Relaxed crystal structures

CrTaMo2O10 (P4/n), relaxed in r2SCAN+U:
{"group": "P4/n", "origin": 2, "cell": {"a": 6.922, "c": 7.676}, "sites": [["Cr", "2c", 0.25, 0.25, 0.3794], ["Ta", "2c", 0.25, 0.25, 0.8788], ["Mo", "4f", 0.25, 0.75, 0.2556], ["O", "2c", 0.25, 0.25, 0.6314], ["O", "2c", 0.25, 0.25, 0.1245], ["O", "8g", 0.2811, 0.5383, 0.3773], ["O", "8g", 0.4595, 0.7841, 0.1236]]}

CrNbMo2O10 (P4/n), relaxed in r2SCAN+U:
{"group": "P4/n", "origin": 2, "cell": {"a": 6.927, "c": 7.664}, "sites": [["Cr", "2c", 0.25, 0.25, 0.3792], ["Nb", "2c", 0.25, 0.25, 0.8786], ["Mo", "4f", 0.25, 0.75, 0.2565], ["O", "2c", 0.25, 0.25, 0.6323], ["O", "2c", 0.25, 0.25, 0.1233], ["O", "8g", 0.2825, 0.5375, 0.3776], ["O", "8g", 0.4581, 0.7855, 0.124]]}

CrTaMo2O10 (P21/m), relaxed in r2SCAN+U:
{"group": "P2_1/m", "cell": {"a": 6.468, "b": 7.107, "c": 7.596, "beta": 91.27}, "sites": [["Cr", "2e", 0.2176, 0.25, 0.1149], ["Ta", "2e", 0.2987, 0.25, 0.609], ["Mo", "2e", 0.6828, 0.25, 0.2587], ["Mo", "2e", 0.852, 0.25, 0.7789], ["O", "2e", 0.1555, 0.25, 0.8546], ["O", "2e", 0.323, 0.25, 0.3638], ["O", "2e", 0.5144, 0.25, 0.0728], ["O", "2e", 0.5818, 0.25, 0.6703], ["O", "2e", 0.9252, 0.25, 0.1657], ["O", "2e", 0.9762, 0.25, 0.5668], ["O", "4f", 0.1965, 0.5294, 0.1207], ["O", "4f", 0.3108, 0.5288, 0.6272]]}

CrNbMo2O10 (P21/m), relaxed in r2SCAN+U:
{"group": "P2_1/m", "cell": {"a": 6.536, "b": 7.1, "c": 7.654, "beta": 91.94}, "sites": [["Cr", "2e", 0.2229, 0.25, 0.1209], ["Nb", "2e", 0.3137, 0.25, 0.6081], ["Mo", "2e", 0.6933, 0.25, 0.255], ["Mo", "2e", 0.8733, 0.25, 0.7851], ["O", "2e", 0.1584, 0.25, 0.8618], ["O", "2e", 0.3259, 0.25, 0.3677], ["O", "2e", 0.515, 0.25, 0.0771], ["O", "2e", 0.58, 0.25, 0.6718], ["O", "2e", 0.9298, 0.25, 0.1573], ["O", "2e", 0.9736, 0.25, 0.5725], ["O", "4f", 0.1987, 0.5282, 0.1277], ["O", "4f", 0.3024, 0.5318, 0.6291]]}

CrNbMo2O10 (Pmc21), relaxed in r2SCAN+U:
{"group": "Pmc2_1", "cell": {"a": 5.594, "b": 7.042, "c": 12.081}, "sites": [["Cr", "2a", 0, 0.0911, 0.059], ["Nb", "2b", 0.5, 0.3817, 0.9527], ["Mo", "2a", 0, 0.2759, 0.3447], ["Mo", "2b", 0.5, 0.2132, 0.6554], ["O", "2a", 0, 0.2277, 0.2013], ["O", "2a", 0, 0.063, 0.4218], ["O", "2b", 0.5, 0.2606, 0.8], ["O", "2b", 0.5, 0.4316, 0.5826], ["O", "4c", 0.2445, 0.915, 0.1211], ["O", "4c", 0.2558, 0.5898, 0.8787], ["O", "4c", 0.2491, 0.2483, 0.0027]]}

CrNbMo2O10 (Pmn21), relaxed in r2SCAN+U:
{"group": "Pmn2_1", "cell": {"a": 5.599, "b": 12.071, "c": 7.051}, "sites": [["Cr", "2a", 0, 0.8108, 0.341], ["Nb", "2a", 0, 0.2959, 0.1313], ["Mo", "2a", 0, 0.0913, 0.537], ["Mo", "2a", 0, 0.5982, 0.9763], ["O", "2a", 0, 0.9487, 0.4883], ["O", "2a", 0, 0.1671, 0.3191], ["O", "2a", 0, 0.4526, 0.0275], ["O", "2a", 0, 0.6743, 0.1881], ["O", "4b", 0.244, 0.8748, 0.1673], ["O", "4b", 0.2544, 0.6315, 0.8441], ["O", "4b", 0.2489, 0.752, 0.4969]]}
